Relaxed structures from a DFT study of Ni on Ga's site at the threading screw (c-type) dislocation in GaN (P63mc)

They can include metastable forms and reference structures, such as a clean host or a free molecule. Learned potentials proposed many of the starting structures, and made any amorphous part.

The defect in the dipole's cell (Ga335N336Ni, charge -1, net moment 2 μB), relaxed in r2SCAN:
672
Lattice="17.5781 -19.2567 2.5678 20.6375 19.2567 -2.5087 0 0 10.3674" pbc="T T T"
N 15.38 13.296 -1.384
N 16.967 10.533 -1.335
N 23.311 10.566 -1.307
N 24.893 13.332 -1.294
N 20.137 10.553 -1.242
N 18.542 13.315 -1.185
N 21.717 13.327 -1.16
N 23.287 16.096 -0.991
Ga 13.752 8.697 -0.912
Ga 26.522 8.728 -0.9
N 20.108 16.087 -0.945
Ga 15.346 11.452 -0.794
Ga 15.348 5.948 -0.655
Ga 24.927 5.985 -0.691
Ga 16.943 8.702 -0.68
Ga 23.33 8.728 -0.673
Ga 24.924 11.477 -0.737
Ga 20.137 8.717 -0.598
Ga 18.534 11.461 -0.616
Ga 21.729 11.472 -0.598
Ga 16.927 14.211 -0.567
Ga 18.547 5.962 -0.508
Ga 21.74 5.974 -0.517
Ga 20.121 14.215 -0.458
Ga 23.317 14.223 -0.511
Ga 23.345 3.233 -0.352
Ga 16.961 3.211 -0.325
Ga 20.156 3.222 -0.278
N 4.244 3.238 -0.249
Ga 18.505 16.959 -0.237
Ga 21.695 16.966 -0.224
Ga 12.2 0.462 0.022
Ga 15.392 0.467 -0.006
Ga 18.582 0.469 0.007
Ga 21.764 0.48 0.016
Ga 24.939 0.492 -0.005
N 32.801 3.213 -0.01
N 7.492 3.227 0.061
N 9.263 0.386 0.236
Ga 2.625 2.288 0.232
Ga 23.406 -2.263 0.39
Ga 5.824 2.285 0.355
Ga 34.441 2.261 0.378
N 28.261 -3.201 0.499
Ga 13.83 -2.282 0.483
N 9.051 5.946 0.506
N 31.227 5.971 0.458
Ga 26.595 -2.222 0.627
Ga 31.231 2.23 0.62
N 29.579 3.218 0.608
N 10.62 8.699 0.702
N 29.656 8.736 0.723
Ga 24.989 -5.012 0.792
N 8.948 -3.143 0.775
N 10.738 3.211 0.811
Ga 32.86 5.012 0.835
N 7.429 -5.921 0.915
Ga 12.245 -5.022 0.906
Ga 10.635 -2.243 0.937
Ga 9.049 2.384 0.874
Ga 7.392 5.03 0.876
N 28.063 5.972 0.905
N 12.222 5.941 0.976
N 13.794 8.693 1.044
Ga 10.65 -7.769 1.135
Ga 26.569 -7.785 1.088
N 26.484 8.736 1.056
Ga 28.152 -5.007 1.201
N 31.388 -3.179 1.154
Ga 8.985 7.777 1.155
N 15.392 11.437 1.16
N 24.898 11.5 1.218
N 5.81 -3.162 1.314
N 26.49 3.187 1.315
Ga 29.704 5.013 1.287
N 15.374 5.918 1.302
N 24.902 5.961 1.264
N 16.965 8.686 1.274
N 23.312 8.725 1.281
N 18.552 11.466 1.338
Ga 9.062 -4.983 1.359
N 13.803 3.135 1.441
Ga 10.583 5.022 1.394
N 18.554 5.932 1.447
N 21.732 5.949 1.438
N 20.138 8.708 1.356
N 21.723 11.483 1.355
N 16.973 14.227 1.388
N 23.305 14.255 1.444
Ga 7.477 -7.77 1.491
Ga 29.741 -7.793 1.454
N 34.513 -3.169 1.526
Ga 29.74 -2.209 1.529
Ga 12.164 7.785 1.541
Ga 28.114 7.801 1.528
N 20.134 14.239 1.496
N 16.976 3.164 1.633
N 23.335 3.183 1.605
Ga 31.326 -5.037 1.692
N 7.16 -0.37 1.664
N 28.255 0.278 1.69
N 20.158 3.178 1.679
Ga 13.756 10.534 1.653
Ga 26.521 10.566 1.708
N 18.54 16.995 1.717
N 21.707 17.003 1.731
Ga 5.873 -5.03 1.781
N 4.159 -0.389 1.806
Ga 28.109 2.222 1.75
Ga 26.533 5.053 1.791
Ga 15.348 7.781 1.843
Ga 24.931 7.81 1.837
Ga 15.366 13.255 1.848
Ga 7.394 -2.252 1.888
N 1.014 -0.407 1.854
N 32.86 -0.376 1.873
N 36.054 -0.409 1.923
Ga 13.754 5.026 1.871
Ga 16.95 10.526 1.896
Ga 23.332 10.561 1.922
Ga 24.925 13.319 1.933
N 12.253 0.289 1.978
N 15.418 0.394 1.951
N 18.596 0.417 1.964
N 21.785 0.422 1.975
N 24.988 0.406 1.961
Ga 18.546 7.79 1.998
Ga 21.74 7.804 1.997
Ga 20.138 10.548 1.988
Ga 18.536 13.29 2.044
N 29.547 -0.309 2.08
Ga 12.233 2.218 2.057
Ga 16.954 5.04 2.099
Ga 23.344 5.056 2.073
Ga 21.728 13.304 2.068
Ga 4.243 -2.279 2.187
Ga 32.889 -2.294 2.159
N 2.614 2.351 2.188
Ga 20.151 5.049 2.161
Ga 23.315 16.059 2.236
N 15.389 -16.031 2.302
N 18.604 -16.024 2.25
N 17.021 -2.337 2.281
N 20.215 -2.327 2.266
Ga 8.804 0.342 2.311
Ga 15.386 2.287 2.319
Ga 24.949 2.305 2.264
N 34.435 2.341 2.338
N 5.801 2.379 2.304
Ga 20.118 16.045 2.283
N 13.84 -2.361 2.435
N 23.422 -2.325 2.351
Ga 18.572 2.299 2.398
Ga 21.763 2.306 2.393
N 16.997 -13.29 2.5
N 20.209 -13.286 2.511
N 18.617 -5.071 2.488
N 21.816 -5.064 2.54
N 13.785 -13.292 2.645
N 18.607 -10.549 2.606
N 17.011 -7.812 2.63
N 20.214 -7.807 2.62
N 15.421 -5.079 2.585
N 26.657 -2.369 2.614
Ga 2.592 0.462 2.589
Ga 5.712 0.474 2.585
N 31.22 2.421 2.616
N 23.423 -13.292 2.694
N 15.402 -10.552 2.68
N 21.814 -10.548 2.687
N 25.012 -5.058 2.75
Ga 17.014 -0.453 2.702
Ga 20.197 -0.444 2.705
Ga 23.393 -0.431 2.736
Ga 26.614 -0.443 2.734
Ga 34.46 0.439 2.689
Ga 31.334 0.538 2.682
Ga 37.641 0.452 2.667
Ga 17.004 -16.975 2.8
N 13.813 -7.814 2.792
N 23.414 -7.804 2.761
Ga 13.85 -0.459 2.754
N 8.962 2.269 2.83
N 7.42 5.058 2.829
N 32.843 5.078 2.792
N 25.015 -10.555 2.921
N 12.199 -10.535 2.901
N 12.234 -5.089 2.859
N 10.681 -2.421 2.898
N 26.603 -7.806 3.044
Ga 18.625 -3.2 2.981
Ga 21.816 -3.187 3.02
Ga 4.197 3.211 2.977
Ga 15.409 -14.23 3.119
Ga 18.601 -14.223 3.058
Ga 21.79 -14.221 3.148
N 10.61 -7.768 3.092
Ga 15.449 -3.209 3.068
Ga 10.718 -0.534 3.107
N 9.031 7.764 3.113
Ga 17.013 -11.473 3.234
Ga 20.2 -11.467 3.241
Ga 17.032 -5.96 3.204
Ga 20.214 -5.95 3.186
N 28.204 -5.078 3.159
Ga 25.015 -3.17 3.202
Ga 32.858 3.194 3.211
N 29.629 5.037 3.247
Ga 15.43 -8.721 3.339
Ga 18.615 -8.712 3.257
Ga 21.799 -8.707 3.327
Ga 23.396 -5.942 3.318
N 9.01 -4.989 3.321
Ga 7.375 3.178 3.273
Ga 13.823 -11.474 3.38
Ga 23.383 -11.469 3.406
N 7.432 -7.751 3.449
N 29.787 -7.806 3.411
Ga 13.856 -5.973 3.382
Ga 12.305 -3.239 3.364
N 10.627 4.97 3.356
Ga 24.976 -8.713 3.544
N 29.93 -2.512 3.481
N 12.205 7.751 3.5
N 28.067 7.8 3.486
Ga 12.239 -8.705 3.564
Ga 26.559 -5.955 3.616
N 31.418 -5.096 3.642
N 13.79 10.527 3.609
Ga 10.647 -11.469 3.668
Ga 10.656 -5.933 3.723
N 5.842 -4.978 3.74
Ga 28.185 -3.24 3.719
N 27.951 2.231 3.738
N 26.461 5.046 3.746
Ga 8.979 5.925 3.73
Ga 31.282 5.942 3.681
N 26.486 10.568 3.664
N 7.427 -2.171 3.847
Ga 29.615 3.197 3.824
N 13.797 4.985 3.829
N 15.377 7.763 3.799
N 24.895 7.806 3.791
N 16.964 10.536 3.85
N 15.374 13.303 3.801
Ga 9.062 -8.695 3.893
Ga 28.15 -8.716 3.876
Ga 10.573 8.7 3.929
Ga 29.701 8.719 3.95
N 20.136 10.555 3.941
N 23.311 10.566 3.877
N 24.892 13.332 3.889
Ga 29.747 -5.971 4.042
Ga 9.079 -3.164 3.979
N 12.243 2.177 4.002
Ga 10.567 3.138 4.004
N 23.306 5.039 4.027
N 18.553 7.78 3.951
N 21.725 7.796 3.95
N 18.54 13.317 3.999
N 21.716 13.327 4.023
Ga 7.476 -5.929 4.142
N 32.976 -2.266 4.109
N 4.25 -2.232 4.143
Ga 29.722 -0.731 4.13
N 16.969 5.011 4.053
N 20.141 5.027 4.114
Ga 28.106 5.968 4.136
N 24.869 2.275 4.216
Ga 12.156 5.931 4.203
N 20.106 16.088 4.239
N 23.286 16.096 4.193
N 15.386 2.247 4.274
N 21.73 2.275 4.347
Ga 13.75 8.7 4.272
Ga 26.521 8.727 4.284
Ga 31.38 -3.311 4.413
N 18.562 2.265 4.352
Ga 15.343 11.456 4.39
Ga 24.924 11.477 4.447
Ga 5.892 -3.175 4.538
N 2.638 0.501 4.543
N 5.845 0.534 4.518
Ga 26.508 3.244 4.522
Ga 15.347 5.949 4.528
Ga 24.925 5.984 4.493
Ga 16.942 8.704 4.504
Ga 23.33 8.728 4.511
N 31.298 0.418 4.644
N 34.482 0.481 4.644
N 37.663 0.491 4.622
Ga 20.136 8.718 4.585
Ga 18.532 11.463 4.568
Ga 21.728 11.472 4.586
Ga 16.924 14.215 4.617
N 13.78 -0.507 4.711
N 16.983 -0.49 4.657
N 20.166 -0.482 4.66
N 23.323 -0.479 4.691
N 26.404 -0.491 4.702
Ga 13.747 3.199 4.663
Ga 18.545 5.963 4.676
Ga 21.738 5.976 4.667
Ga 20.119 14.216 4.726
Ga 23.316 14.223 4.673
N 16.999 -16.917 4.757
Ga 34.51 -3.225 4.751
Ga 23.334 3.239 4.833
N 18.606 -3.226 4.936
Ga 7.504 -0.403 4.902
Ga 28.008 0.502 4.906
N 4.245 3.239 4.935
Ga 16.959 3.212 4.859
Ga 20.151 3.223 4.906
Ga 18.501 16.96 4.948
N 18.601 -14.175 5.013
N 15.397 -3.23 5.025
N 21.812 -3.222 4.977
Ga 4.251 -0.449 5.04
Ga 21.693 16.966 4.96
N 15.401 -14.181 5.075
N 21.799 -14.168 5.102
N 20.217 -5.963 5.141
Ga 1.046 -0.46 5.083
Ga 32.873 -0.499 5.092
N 10.466 -0.405 5.089
N 17.005 -11.443 5.188
N 20.208 -11.439 5.194
N 18.612 -8.703 5.211
N 17.009 -5.966 5.159
N 25.024 -3.216 5.164
Ga 36.071 -0.473 5.15
Ga 12.2 0.462 5.206
Ga 15.391 0.467 5.178
Ga 18.577 0.47 5.191
Ga 21.751 0.482 5.202
Ga 24.899 0.509 5.183
N 7.493 3.228 5.245
N 32.804 3.21 5.173
N 13.803 -11.443 5.335
N 15.406 -8.704 5.293
N 21.817 -8.705 5.281
N 13.799 -5.961 5.339
N 23.424 -5.963 5.275
N 12.17 -3.204 5.328
N 23.41 -11.451 5.36
N 9.263 0.387 5.42
Ga 2.626 2.288 5.416
Ga 15.404 -16.062 5.527
Ga 18.593 -16.051 5.478
N 12.2 -8.699 5.521
N 25.017 -8.72 5.501
Ga 17.015 -2.283 5.51
Ga 20.205 -2.277 5.494
Ga 5.824 2.286 5.538
N 10.607 -11.46 5.625
N 26.621 -5.96 5.575
Ga 23.394 -2.261 5.576
Ga 34.447 2.26 5.561
N 31.23 5.97 5.639
Ga 17.006 -13.304 5.728
Ga 20.19 -13.296 5.74
N 10.592 -5.932 5.682
Ga 18.617 -5.033 5.717
N 28.245 -3.17 5.68
Ga 13.829 -2.283 5.666
N 9.051 5.948 5.69
Ga 18.606 -10.545 5.836
N 9.02 -8.695 5.849
N 28.198 -8.73 5.834
Ga 20.207 -7.786 5.849
Ga 15.43 -5.037 5.815
Ga 21.805 -5.025 5.769
Ga 26.567 -2.215 5.821
Ga 31.243 2.227 5.81
N 29.581 3.214 5.776
Ga 13.824 -13.305 5.871
Ga 23.375 -13.302 5.92
Ga 15.421 -10.548 5.909
Ga 21.793 -10.542 5.916
Ga 17.02 -7.791 5.86
N 10.62 8.702 5.885
N 29.655 8.734 5.907
Ga 13.833 -7.791 6.022
Ga 23.394 -7.782 5.99
N 29.79 -5.955 5.999
Ga 24.986 -5.009 5.978
N 8.948 -3.143 5.958
N 10.738 3.212 5.995
Ga 32.863 5.011 6.019
Ga 24.979 -10.553 6.149
Ga 12.235 -10.546 6.128
N 7.429 -5.922 6.099
Ga 12.245 -5.022 6.09
Ga 10.635 -2.243 6.121
Ga 9.049 2.384 6.058
Ga 7.392 5.031 6.059
N 28.063 5.969 6.091
N 12.222 5.943 6.16
N 13.793 8.696 6.228
N 26.484 8.736 6.24
Ga 10.65 -7.77 6.319
Ga 26.569 -7.78 6.272
N 31.366 -3.16 6.347
Ga 8.986 7.779 6.338
N 15.388 11.446 6.343
Ga 28.15 -4.99 6.38
N 24.899 5.963 6.447
N 24.897 11.5 6.402
Ga 9.062 -4.984 6.543
N 5.81 -3.162 6.498
N 26.479 3.189 6.472
Ga 29.711 5.016 6.467
N 15.374 5.919 6.486
N 16.964 8.689 6.458
N 20.138 8.709 6.539
N 23.312 8.726 6.465
N 18.55 11.468 6.522
N 21.722 11.484 6.539
Ga 29.738 -7.786 6.637
N 13.803 3.136 6.625
Ga 10.583 5.023 6.578
N 18.554 5.933 6.631
N 21.731 5.949 6.622
N 16.969 14.232 6.571
N 23.305 14.255 6.628
Ga 7.476 -7.77 6.675
N 34.506 -3.165 6.709
Ga 29.72 -2.176 6.744
Ga 12.164 7.786 6.725
Ga 28.114 7.8 6.713
N 20.132 14.24 6.68
N 7.16 -0.37 6.848
N 16.976 3.164 6.817
N 23.337 3.183 6.791
Ga 13.755 10.538 6.836
Ga 31.318 -5.027 6.878
N 28.235 0.381 6.876
N 20.159 3.178 6.863
Ga 26.521 10.566 6.892
N 18.536 16.997 6.901
N 21.705 17.003 6.915
Ga 5.873 -5.03 6.965
N 1.012 -0.407 7.039
N 4.158 -0.389 6.99
Ga 28.126 2.325 6.967
Ga 26.527 5.052 6.975
Ga 15.347 7.782 7.026
Ga 24.93 7.811 7.021
Ga 15.359 13.266 7.031
Ga 7.393 -2.252 7.072
N 32.842 -0.366 7.066
N 36.049 -0.408 7.109
N 15.419 0.394 7.135
N 18.598 0.417 7.148
Ga 13.754 5.027 7.055
Ga 16.947 10.53 7.079
Ga 23.331 10.561 7.106
Ga 24.925 13.319 7.117
N 12.253 0.289 7.162
N 21.79 0.423 7.16
N 25.011 0.408 7.152
Ga 12.233 2.219 7.241
Ga 18.545 7.791 7.181
Ga 21.739 7.804 7.181
Ga 20.137 10.549 7.171
Ga 18.533 13.293 7.228
Ga 32.883 -2.284 7.344
N 29.493 -0.262 7.273
Ga 16.954 5.041 7.283
Ga 20.151 5.05 7.345
Ga 23.343 5.057 7.259
Ga 21.727 13.305 7.252
N 18.605 -16.024 7.434
Ga 4.242 -2.279 7.371
N 2.615 2.351 7.372
Ga 23.314 16.059 7.42
N 15.391 -16.03 7.484
N 17.022 -2.336 7.465
N 20.216 -2.326 7.45
N 23.422 -2.321 7.535
Ga 8.804 0.342 7.494
Ga 15.387 2.287 7.503
Ga 24.956 2.308 7.452
N 34.439 2.343 7.521
N 5.801 2.379 7.488
Ga 20.115 16.046 7.466
N 13.84 -2.361 7.619
Ga 18.573 2.299 7.582
Ga 21.764 2.307 7.578
N 16.998 -13.29 7.683
N 20.209 -13.285 7.695
N 18.617 -5.07 7.671
N 21.817 -5.061 7.724
N 13.786 -13.292 7.828
N 18.607 -10.549 7.79
N 17.012 -7.812 7.814
N 20.214 -7.806 7.803
N 15.422 -5.079 7.768
N 26.66 -2.32 7.794
Ga 2.591 0.461 7.773
Ga 5.712 0.473 7.769
N 31.227 2.419 7.798
N 23.423 -13.291 7.878
N 15.402 -10.553 7.864
N 21.815 -10.546 7.871
N 23.416 -7.799 7.945
N 25.017 -5.044 7.933
Ga 13.851 -0.459 7.938
Ga 17.015 -0.452 7.886
Ga 20.201 -0.444 7.89
Ga 23.407 -0.427 7.92
Ga 34.449 0.442 7.873
Ga 31.291 0.532 7.893
Ga 37.638 0.453 7.851
Ga 17.006 -16.975 7.984
N 13.813 -7.814 7.975
N 12.234 -5.089 8.042
Ga 26.66 -0.391 8.018
N 8.962 2.268 8.014
N 7.421 5.058 8.013
N 32.846 5.079 7.975
N 25.016 -10.553 8.105
N 12.2 -10.535 8.084
N 10.681 -2.421 8.081
Ga 18.602 -14.222 8.242
N 26.603 -7.8 8.228
Ga 18.626 -3.199 8.165
Ga 21.818 -3.184 8.205
Ga 4.197 3.211 8.16
Ga 15.41 -14.23 8.303
Ga 21.79 -14.221 8.332
N 10.61 -7.769 8.276
N 28.204 -5.062 8.338
Ga 15.45 -3.209 8.252
Ga 10.719 -0.534 8.291
N 9.031 7.763 8.296
Ga 17.014 -11.473 8.418
Ga 20.201 -11.466 8.424
Ga 18.616 -8.712 8.441
Ga 17.032 -5.96 8.388
Ga 20.216 -5.949 8.37
Ga 25.024 -3.151 8.387
Ga 32.86 3.194 8.395
N 29.644 5.055 8.427
Ga 15.431 -8.721 8.523
Ga 21.8 -8.705 8.51
Ga 23.401 -5.936 8.502
N 9.01 -4.989 8.504
Ga 12.305 -3.239 8.547
Ga 7.375 3.178 8.457
N 10.627 4.969 8.54
Ga 13.824 -11.474 8.563
Ga 23.384 -11.468 8.589
N 7.432 -7.751 8.632
N 29.786 -7.799 8.594
Ga 13.856 -5.973 8.565
Ga 12.239 -8.705 8.747
Ga 24.977 -8.71 8.728
N 29.911 -2.434 8.684
N 12.206 7.749 8.683
N 28.068 7.803 8.67
Ga 26.561 -5.948 8.799
N 31.408 -5.074 8.826
N 13.793 10.523 8.792
N 26.487 10.569 8.847
Ga 10.649 -11.469 8.851
Ga 10.655 -5.933 8.906
N 5.842 -4.978 8.923
Ga 28.192 -3.226 8.904
N 27.981 2.312 8.876
N 26.46 5.051 8.93
Ga 8.979 5.924 8.914
Ga 31.289 5.951 8.867
N 7.427 -2.171 9.031
Ga 29.637 3.22 9.021
N 13.798 4.984 9.013
N 15.379 7.761 8.982
N 24.894 7.808 8.975
Ga 9.062 -8.696 9.076
Ga 28.151 -8.713 9.06
N 18.554 7.778 9.134
N 21.726 7.795 9.134
Ga 10.573 8.697 9.112
Ga 29.702 8.721 9.133
Ga 29.745 -5.964 9.227
Ga 9.078 -3.164 9.163
N 12.244 2.177 9.186
Ga 10.567 3.137 9.188
N 16.97 5.011 9.237
N 23.309 5.036 9.212
Ga 7.476 -5.93 9.325
N 32.973 -2.254 9.292
N 4.249 -2.232 9.327
N 20.143 5.026 9.298
Ga 28.108 5.969 9.316
Ga 29.578 -0.644 9.412
N 24.888 2.274 9.405
Ga 12.156 5.93 9.387
N 15.387 2.246 9.457
N 18.565 2.264 9.536
N 21.736 2.274 9.531
Ga 31.364 -3.279 9.586
Ga 5.891 -3.175 9.722
N 2.636 0.501 9.726
N 5.844 0.534 9.702
Ga 26.531 3.242 9.718
N 16.985 -0.489 9.841
N 20.172 -0.481 9.844
N 34.467 0.483 9.828
N 37.657 0.491 9.806
Ga 13.748 3.198 9.847
N 17 -16.917 9.941
Ga 34.504 -3.219 9.935
N 13.781 -0.507 9.895
N 23.34 -0.478 9.873
N 31.25 0.435 9.855
N 26.463 -0.52 9.953
N 18.608 -3.225 10.12
Ga 7.504 -0.403 10.086
Ni 27.928 0.733 10.127
N 18.602 -14.175 10.197
N 15.399 -3.23 10.208
N 21.817 -3.22 10.162
Ga 4.25 -0.449 10.223
N 15.402 -14.181 10.259
N 21.799 -14.168 10.286
N 17.01 -5.965 10.343
N 20.218 -5.963 10.324
N 25.033 -3.224 10.346
Ga 1.042 -0.46 10.266
Ga 32.846 -0.491 10.269
Ga 36.061 -0.471 10.331
N 10.466 -0.405 10.272
N 17.006 -11.442 10.372
N 20.208 -11.439 10.378
N 18.612 -8.703 10.394
N 23.41 -11.451 10.544
N 13.804 -11.442 10.519
N 15.407 -8.704 10.477
N 21.817 -8.705 10.465
N 13.8 -5.96 10.522
N 23.425 -5.965 10.458
N 12.17 -3.203 10.511
Ga 15.405 -16.062 10.711
Ga 18.594 -16.052 10.662
N 12.201 -8.696 10.704
N 25.017 -8.722 10.684
Ga 17.016 -2.283 10.693
Ga 20.209 -2.277 10.677
N 10.611 -11.453 10.808
N 26.623 -5.968 10.758
Ga 17.007 -13.304 10.912
Ga 20.191 -13.297 10.923
N 10.592 -5.931 10.866
Ga 18.618 -5.033 10.901
Ga 18.607 -10.544 11.019
N 9.02 -8.694 11.033
N 28.2 -8.733 11.017
Ga 17.021 -7.79 11.044
Ga 20.208 -7.785 11.033
Ga 15.431 -5.037 10.998
Ga 21.808 -5.025 10.952
Ga 13.826 -13.304 11.055
Ga 23.375 -13.303 11.104
Ga 15.422 -10.548 11.093
Ga 21.793 -10.542 11.099
Ga 13.835 -7.789 11.205
Ga 23.394 -7.784 11.173
N 29.796 -5.965 11.184
Ga 24.979 -10.555 11.332
Ga 12.238 -10.542 11.312
